Relaxed structures: amorphous Al55Si30La15 oxynitride with 26% N

A learned potential made each cell by melting and quenching, and DFT then relaxed it at 0 K.

A cell of the glass, with its volume free (Al21La6N15O42Si12), relaxed in r2SCAN+rVV10:
96
Lattice="10.5495 0 0 0 10.5495 0 0 0 10.5495" pbc="T T T"
La 10.025 3.861 0.033
Al 7.087 2.771 0.084
N 1.286 5.064 0.072
O 5.426 2.335 0.306
O 9.864 0.284 0.593
Al 4.83 6.032 0.553
Al 4.079 3.395 0.725
O 5.538 10.28 0.703
O 2.162 10.497 1.221
Si 1.752 1.567 1.334
O 4.113 7.419 1.325
O 1.199 7.869 1.405
Al 1.239 6.161 1.535
O 7.739 3.362 1.582
O 4.872 4.657 1.691
O 2.999 2.528 1.811
Al 7.789 8.924 1.86
O 10.275 5.265 2.12
Al 9.775 0.458 2.3
O 8.045 0.079 2.401
O 0.489 1.839 2.415
Al 1.564 9.199 2.403
O 9.074 7.985 2.56
La 5.859 0.947 2.692
N 2.504 5.824 2.913
Si 3.561 7.209 2.852
O 6.467 8.377 2.893
Si 7.316 4.143 3.009
N 7.426 5.812 2.96
Al 9.218 6.297 3.081
Al 4.42 4.689 3.454
N 2.976 8.695 3.53
N 0.176 9.929 3.455
O 5.928 3.556 3.63
Si 6.415 6.976 3.728
La 1.212 4.015 3.913
N 4.802 6.484 3.881
O 8.587 3.697 4.001
Al 9.707 8.56 4.176
O 4.852 0.123 4.438
O 2.35 0.705 4.512
N 10.078 6.8 4.626
Si 3.404 9.97 4.644
O 7.381 1.481 4.727
O 3.446 3.885 4.69
Al 0.628 0.588 4.756
Si 8.455 2.638 5.228
O 6.975 7.063 5.328
N 8.543 9.288 5.341
N 10.04 1.977 5.453
Al 7.52 0.129 5.789
La 3.038 6.749 5.781
O 1.234 5.157 5.888
Si 10.52 6.204 6.144
Si 7.523 8.321 6.218
N 3.288 9.311 6.21
O 0.425 10.448 6.46
O 7.671 3.257 6.557
O 6.367 9.541 6.56
La 4.048 2.848 6.7
O 0.786 7.48 6.92
Si 10.028 1.154 7.018
O 9.413 5.486 7.048
O 4.938 7.386 7.119
O 8.363 0.947 7.181
Al 2.009 10.091 7.249
Al 4.769 9.117 7.295
O 2.469 1.241 7.41
O 4.821 4.867 7.483
La 7.198 5.45 7.533
O 7.936 7.741 7.684
Al 7.426 2.208 8.08
O 5.736 1.706 8.2
O 0.005 1.959 8.296
O 2.27 3.652 8.432
Al 4.491 6.375 8.468
N 2.585 6.482 8.578
Si 1.237 7.63 8.562
N 1.773 9.215 8.834
O 9.381 9.909 8.752
Al 1.776 1.997 8.859
Al 8.952 8.235 9.058
N 4.668 9.606 9.056
O 7.656 3.653 9.227
O 10.364 7.245 9.3
Si 2.354 4.991 9.365
Al 5.083 0.814 9.696
O 3.287 1.202 9.826
N 5.747 6.818 9.773
O 7.777 1.273 9.885
Al 2.956 9.946 9.979
O 3.87 4.727 10.082
Si 8.702 10.447 10.111
Al 5.86 8.707 10.204
O 1.125 2.188 10.528
N 7.806 8.947 10.503

A cell of the glass, with its volume free (Al23La6N15O45Si12), relaxed in r2SCAN+rVV10:
101
Lattice="10.8061 0 0 0 10.8061 0 0 0 10.8061" pbc="T T T"
O 6.218 0.546 0.116
La 10.01 7.884 0.074
N 10.589 2.129 0.321
O 3.433 4.879 0.316
La 3.132 9.097 0.399
O 4.74 2.581 0.628
Al 1.914 5.759 0.58
N 6.074 6.4 0.602
Al 6.552 9.779 0.673
Al 7.82 5.809 0.964
O 9.656 10.336 1.079
Al 3.682 3.622 1.543
La 7.162 2.414 1.572
O 5.137 9.184 1.592
O 8.656 7.194 1.814
Al 4.858 6.304 1.911
Al 0.455 2.499 1.999
N 3.12 6.896 1.982
N 0.702 6.076 2.119
O 7.902 4.541 2.154
O 1.239 8.822 2.175
O 7.403 9.736 2.261
N 2.252 3.044 2.411
O 4.877 4.58 2.493
Si 8.84 10.491 2.563
Si 1.679 7.329 2.735
N 0.896 0.909 2.865
N 8.644 1.186 3.125
N 10.227 3.559 3.118
Al 5.934 8.951 3.215
Al 0.634 10.047 3.312
O 3.653 0.692 3.368
Si 2.35 1.647 3.365
Si 0.176 5.026 3.384
O 9.745 9.328 3.431
Al 9.016 7.611 3.471
N 5.117 7.248 3.615
Al 8.535 4.641 3.834
O 5.728 2.348 3.87
Al 5.401 4.034 4.122
Al 3.516 6.431 4.105
N 9.774 6.108 4.238
O 6.815 5.263 4.259
O 7.458 7.916 4.261
Al 9.545 2.215 4.359
Al 4.996 0.848 4.509
N 1.935 7.38 4.476
O 5.575 9.973 4.571
Si 6.357 6.771 4.651
O 1.094 4.868 4.794
O 1.379 10.158 5.005
O 2.198 1.931 5.087
N 4.004 4.932 5.06
N 8.5 3.458 5.189
Al 0.353 6.365 5.532
O 10.534 1.445 5.625
Si 1.177 0.829 5.814
Al 1.659 8.622 5.808
O 10.749 8.139 6.017
O 4.755 0.888 6.272
N 5.887 6.683 6.301
O 5.98 3.904 6.404
Si 4.924 5.216 6.446
Si 7.658 3.437 6.595
La 2.063 3.887 6.724
La 5.005 9.304 7.04
O 8.486 7.601 7.144
O 1.046 6.005 7.183
O 9.282 10.108 7.18
O 1.702 0.523 7.301
O 2.506 8.377 7.322
Si 9.722 8.593 7.255
N 7.591 2.014 7.423
Al 7.337 6.422 7.443
Al 5.872 1.454 7.499
O 7.992 4.78 7.649
O 3.95 5.07 7.73
Al 8.239 0.429 8.04
O 6.497 10.573 8.019
Al 1.429 7.314 8.358
O 10.651 8.171 8.55
O 4.966 2.218 8.775
O 10.077 3.604 8.845
O 6.43 6.535 8.883
Al 1.882 0.774 9.036
O 1.631 2.531 9.076
Al 8.643 4.429 9.337
O 8.983 0.483 9.611
La 5.212 4.429 9.692
O 4.79 8.363 9.702
O 3.391 0.273 9.855
Si 0.391 3.228 9.947
O 1.723 7.166 10.139
Si 6.127 7.517 10.131
O 0.755 10.615 10.057
Al 4.789 1.293 10.243
O 8.879 5.927 10.3
O 7.373 3.779 10.361
O 7.33 8.614 10.409
Si 10.198 0.552 10.643
O 0.863 4.564 10.67

A cell of the glass, with its volume free (Al21La6N15O42Si12), relaxed in r2SCAN+rVV10:
96
Lattice="10.646 0 0 0 10.646 0 0 0 10.646" pbc="T T T"
N 4.363 0.338 0.287
Al 5.956 10.079 0.253
O 3.958 4.551 0.436
O 0.022 4.971 0.419
Al 4.234 2.635 0.51
O 8.916 7.065 0.488
Si 9.125 5.405 0.664
Al 1.604 1.111 0.938
N 6.018 2.969 0.949
O 10.548 1.273 1.082
O 6.022 6.127 1.06
Al 9.819 8.432 1.105
Al 4.917 7.458 1.162
Si 7.316 1.855 1.311
O 6.13 8.703 1.426
O 6.765 0.318 1.61
La 1.914 5.261 1.646
N 2.997 2.103 1.777
Al 5.397 4.679 1.78
Si 3.756 0.518 1.883
O 0.621 7.667 1.894
N 2.182 10.364 2.081
N 3.464 7.492 2.299
O 8.851 5.361 2.363
Al 2.042 8.557 2.427
N 9.139 9.493 2.427
Al 9.64 0.655 2.545
Al 7.323 9.499 2.509
N 8.384 1.976 2.636
O 4.672 0.125 3.132
N 3.937 5.011 3.113
O 6.426 4.396 3.206
Si 7.854 4.937 3.584
Si 1.694 0.134 3.719
O 0.332 1.044 3.68
Si 3.98 6.614 3.708
O 0.911 5.22 3.855
O 5.51 7.148 4.063
La 10.166 7.211 4.089
O 1.486 9.169 4.122
Si 8.001 2.295 4.256
O 7.049 9.7 4.268
Al 5.801 0.299 4.425
O 6.418 1.933 4.47
La 4.1 3.195 4.499
O 8.488 3.826 4.563
O 7.789 6.254 4.61
O 2.673 0.935 4.691
O 3.193 7.057 5.09
O 8.945 1.432 5.242
Al 0.017 1.742 5.38
Si 6.31 6.62 5.391
Si 1.054 4.861 5.467
O 0.385 3.385 5.836
O 2.629 4.648 5.893
O 9.403 8.604 5.907
Al 7.665 9.155 5.885
O 5.156 0.043 5.982
N 5.378 5.465 6.233
La 2.925 9.584 6.229
O 0.564 0.401 6.326
N 0.24 6.125 6.263
O 6.695 7.82 6.398
O 5.03 2.901 6.67
Al 3.531 6.058 6.655
O 8.031 10.291 7.126
O 7.575 3.98 7.249
Si 5.957 4.179 7.249
Al 10.143 7.497 7.181
Al 9.878 10.288 7.16
Al 5.11 1.238 7.295
O 3.525 7.77 7.549
O 3.71 0.314 7.918
O 0.314 8.953 7.897
La 9.594 4.501 8.048
O 9.013 6.721 8.227
O 6.338 1.565 8.478
O 9.577 0.717 8.586
N 3.117 5.594 8.609
Al 7.648 0.441 8.727
N 5.628 4.404 8.916
Si 3.281 7.228 9.089
Al 3.316 0.918 9.45
Si 3.957 4.325 9.359
N 3.455 2.701 9.476
La 7.01 6.827 9.474
Al 0.981 9.334 9.5
O 7.008 9.654 9.595
Al 6.927 3.29 9.84
O 2.024 7.992 9.813
O 1.694 0.319 9.928
N 8.154 4.69 10.133
O 4.556 7.618 10.058
Al 9.645 0.735 10.317
N 8.06 1.668 10.419
O 10.19 9.582 10.478

A cell of the glass, with its volume free (Al24La6N16O45Si12), relaxed in r2SCAN+rVV10:
103
Lattice="10.7443 0 0 0 10.7443 0 0 0 10.7443" pbc="T T T"
O 3.782 6.496 0.116
O 7.503 1.502 0.302
O 10.181 2.294 0.344
O 8.471 7.245 0.288
N 4.046 10.06 0.345
Al 9.16 0.732 0.663
Al 9.977 3.981 0.794
Si 4.807 5.544 0.934
O 4.077 4.15 1.298
O 0.71 4.793 1.294
Al 1.235 9.344 1.319
N 0.873 0.38 1.455
O 8.44 10.059 1.532
N 8.371 4.538 1.565
Al 8.883 8.312 1.638
O 10.634 8.256 1.736
O 3.098 1.827 1.806
Al 4.086 9.193 1.911
O 5.811 8.562 2.002
Si 4.189 2.918 2.339
O 2.484 8.621 2.347
O 5.816 2.514 2.374
O 5.495 6.024 2.364
Si 1.705 1.352 2.593
Al 7.374 3.401 2.625
Si 6.411 7.313 2.841
O 8.568 2.049 2.94
N 8.083 7.3 2.939
La 6.68 0.195 2.954
Al 0.972 4.504 2.992
N 0.667 2.646 3.081
Al 8.687 5.561 3.179
O 4.553 10.201 3.282
O 2.264 5.618 3.422
Si 10.006 2.057 3.811
O 3.66 3.171 3.824
La 0.874 7.561 3.832
N 10.356 5.423 3.922
O 2.144 0.662 4.054
N 7.374 4.422 4.253
O 10.001 0.551 4.452
O 6.01 7.224 4.483
Al 3.734 0.193 4.583
O 5.061 1.338 4.981
Al 6.019 5.459 5.01
O 7.4 9.827 5.014
O 9.846 3.048 5.134
Al 2.858 5.646 5.052
Al 4.298 3.039 5.447
O 4.412 4.909 5.369
O 2.708 7.358 5.494
Al 8.703 0.185 5.586
Al 10.587 4.713 5.606
O 7.735 1.693 5.744
Al 8.181 3.467 5.694
Al 6.789 8.305 5.71
O 0.159 7.799 6.038
N 1.616 4.761 6.138
O 3.382 10.075 6.077
Al 6.132 1.364 6.425
O 8.243 7.544 6.484
O 5.733 3.078 6.732
O 6.512 5.742 6.66
La 1.339 0.993 6.805
O 3.299 2.375 6.84
O 5.422 8.416 6.816
N 9.124 4.738 6.898
Al 1.751 7.907 6.874
Al 9.696 8.528 7.064
N 9.423 10.369 7.118
Si 4.518 9.742 7.207
Si 8.003 6.005 7.256
N 5.454 0.276 7.633
Si 2.152 4.986 7.724
O 1.234 9.433 7.672
N 10.381 2.155 8.094
Al 4.516 2.959 8.073
O 2.262 6.648 8.079
O 3.692 4.551 8.271
Si 9.377 0.81 8.37
O 7.786 1.308 8.561
Al 9.976 3.919 8.574
O 3.785 9.199 8.608
La 5.111 6.655 8.732
O 1.032 4.467 8.765
N 9.904 7.938 8.799
N 7.658 6.286 8.852
Al 0.247 9.332 9.195
O 7.197 8.789 9.297
O 2.148 0.632 9.432
O 5.553 2.463 9.456
O 7.957 3.723 9.462
Si 8.372 7.697 9.458
Si 7.171 2.38 9.664
N 9.999 0.046 9.828
Si 2.888 9.9 9.903
La 5.971 10.507 9.884
O 9.799 4.998 10.068
N 1.595 8.876 10.33
La 1.154 6.398 10.392
Al 0.722 1.131 10.451
Al 7.917 5.291 10.503
O 6.068 5.395 10.658

A cell of the glass, with its volume free (Al21La6N15O42Si12), relaxed in r2SCAN+rVV10:
96
Lattice="10.514 0 0 0 10.514 0 0 0 10.514" pbc="T T T"
O 1.137 1.002 0.222
O 5.002 3.893 0.156
N 10.434 4.369 0.242
O 8.999 1.624 0.316
O 5.78 9.488 0.317
Al 10.071 0.256 0.381
O 3.803 0.752 0.384
O 5.544 6.731 0.694
Si 6.339 3.353 0.763
Si 6.486 8.148 0.835
O 6.168 1.648 0.982
N 10.221 7.575 1.078
Al 1.633 7.956 1.096
O 2.833 6.714 1.153
Al 10.051 5.711 1.447
Si 4.717 1.04 1.67
La 1.813 2.961 1.701
O 8.363 5.65 1.768
Si 4.276 6.47 1.838
N 9.844 10.064 2.065
N 6.643 3.785 2.344
N 7.415 8.231 2.297
Si 9.18 8.462 2.315
O 4.15 2.393 2.387
O 2.102 9.039 2.449
La 8.297 1.643 2.594
O 4.084 5.039 2.584
O 4.861 10.474 2.858
O 10.472 2.275 3.04
Si 7.72 4.921 3.026
O 0.359 5.584 2.996
N 4.813 7.618 2.973
Al 0.904 10.313 3.055
Al 4.988 3.703 3.161
O 2.179 0.999 3.284
Al 3.758 9.073 3.304
Si 6.405 7.634 3.661
O 8.704 3.982 3.914
O 9.448 8.184 3.902
N 7.081 6.006 4.232
O 8.072 0.294 4.289
Al 10.142 3.161 4.523
Si 0.681 5.802 4.568
O 5.542 3.292 4.763
O 1.75 6.958 4.818
Al 9.305 9.677 4.848
Al 2.462 0.521 4.952
N 6.23 8.607 5.049
N 0.652 10.1 5.005
N 0.999 4.213 5.093
N 3.311 9.332 5.105
La 5.918 0.816 5.317
Al 6.141 4.714 5.539
Al 1.668 8.528 5.552
Al 8.261 6.032 5.806
O 10.002 6.294 5.776
O 3.687 1.366 5.859
O 9.348 2.337 5.882
O 4.917 5.853 5.894
Al 4.597 8.587 6.262
Si 7.128 8.727 6.514
O 8.626 9.441 6.479
Si 1.443 3.905 6.7
N 7.62 4.493 6.682
O 7.441 7.166 6.92
Si 8.264 2.928 6.997
O 2.835 4.728 7.025
N 1.47 2.298 7.137
O 7.094 1.794 7.155
Si 3.965 5.901 7.182
O 0.995 8.239 7.224
N 5.883 9.593 7.315
La 10.461 0.591 7.491
Al 3.085 1.587 7.484
N 3.668 7.53 7.471
Al 0.182 6.595 7.579
O 0.448 4.764 7.743
O 2.565 0.073 8.291
O 9.189 2.724 8.358
O 4.802 5.198 8.431
O 4.378 2.248 8.459
Al 2.287 8.032 8.541
O 9.358 6.79 8.676
La 7.028 5.876 8.986
La 6.058 0.543 9.112
O 1.433 6.57 9.074
Al 4.059 3.793 9.238
Al 1.117 4.875 9.463
O 9.741 9.706 9.535
O 2.454 3.859 9.88
Al 9.371 8.015 9.912
Al 2.456 0.082 10.045
Al 9.205 3.188 10.054
O 2.119 8.87 10.14
O 7.504 3.721 10.201
O 7.627 7.842 10.186

A cell of the glass, with its volume free (Al21La6N15O42Si12), relaxed in r2SCAN+rVV10:
96
Lattice="10.6886 0 0 0 10.6886 0 0 0 10.6886" pbc="T T T"
Al 2.893 8.352 0.024
O 3.768 9.93 0.134
O 9.898 4.554 0.189
N 10.57 1.696 0.257
Si 5.405 9.392 0.303
Al 8.821 5.916 0.439
O 5.011 7.803 0.571
O 6.15 2.37 0.74
O 3.886 5.458 0.656
O 9.624 9.858 0.743
Al 7.185 0.982 1.143
La 1.284 5.461 1.306
O 10.071 6.905 1.291
O 7.5 5.931 1.625
N 6.142 10.202 1.588
O 2.724 7.762 1.717
Al 9.628 8.527 1.787
Al 10.182 1.721 2.012
La 4.449 3.453 2.016
Al 4.275 6.735 1.98
N 8.388 1.516 2.376
O 8.05 8.376 2.661
O 2.974 1.79 2.773
La 2.543 9.913 2.769
N 0.512 3.288 2.921
Si 7.387 6.854 2.927
O 5.809 7.412 3.047
O 0.123 8.864 3.036
O 0.661 0.757 3.075
Al 6.306 9.217 3.114
O 8.759 4.15 3.173
N 3.573 5.494 3.228
Si 7.989 2.708 3.448
Si 1.558 2.08 3.485
O 6.396 3.095 3.637
Si 10.038 3.732 4.128
O 4.513 9.656 4.051
O 8.01 6.435 4.364
Si 10.671 9.054 4.606
O 9.139 2.395 4.744
O 6.796 9.618 4.857
Al 3.616 5.789 5.015
O 1.675 2.083 5.148
Al 5.641 3.751 5.103
O 4.153 2.865 5.226
O 1.463 9.438 5.168
O 9.578 10.022 5.313
N 10.414 4.712 5.377
Al 9.403 6.232 5.361
O 10.547 7.599 5.39
Si 5.236 9.932 5.505
O 5.244 5.375 5.618
O 2.488 4.532 5.946
O 5.358 0.794 5.956
Si 2.8 2.901 6.084
Al 8.061 9.644 6.131
O 6.867 3.316 6.266
N 2.784 6.923 6.453
Al 1.375 8.192 6.56
La 10.55 1.209 6.848
Al 6.556 1.717 6.825
N 4.883 9.112 6.912
O 7.879 0.479 7.139
O 9.053 5.913 7.127
Al 10.301 4.614 7.205
Si 2.402 5.498 7.349
N 7.837 8.317 7.303
La 6.721 5.325 7.602
N 2.45 2.36 7.66
Al 3.665 7.975 7.745
O 0.919 5.45 7.931
N 2.218 9.357 7.854
O 0.075 8.04 8.003
Al 6.221 8.493 8.073
O 10.045 3.161 8.196
Al 9.102 7.4 8.203
N 3.526 4.818 8.406
O 5.313 6.999 8.384
La 3.91 0.393 8.499
N 6.054 1.776 8.537
N 10.428 10.577 8.813
Al 7.154 0.368 8.896
Si 0.846 9.273 8.884
Si 2.821 3.407 9.033
O 3.165 7.266 9.382
N 6.073 9.684 9.45
O 8.424 6.653 9.602
O 5.897 4.666 9.657
Al 4.446 5.905 9.675
Al 5.662 2.932 9.841
O 3.885 2.622 10.021
Al 10.575 3.228 9.971
O 1.586 3.767 10.06
O 8.165 0.783 10.236
Si 9.809 0.339 10.339
O 1.245 8.882 10.406
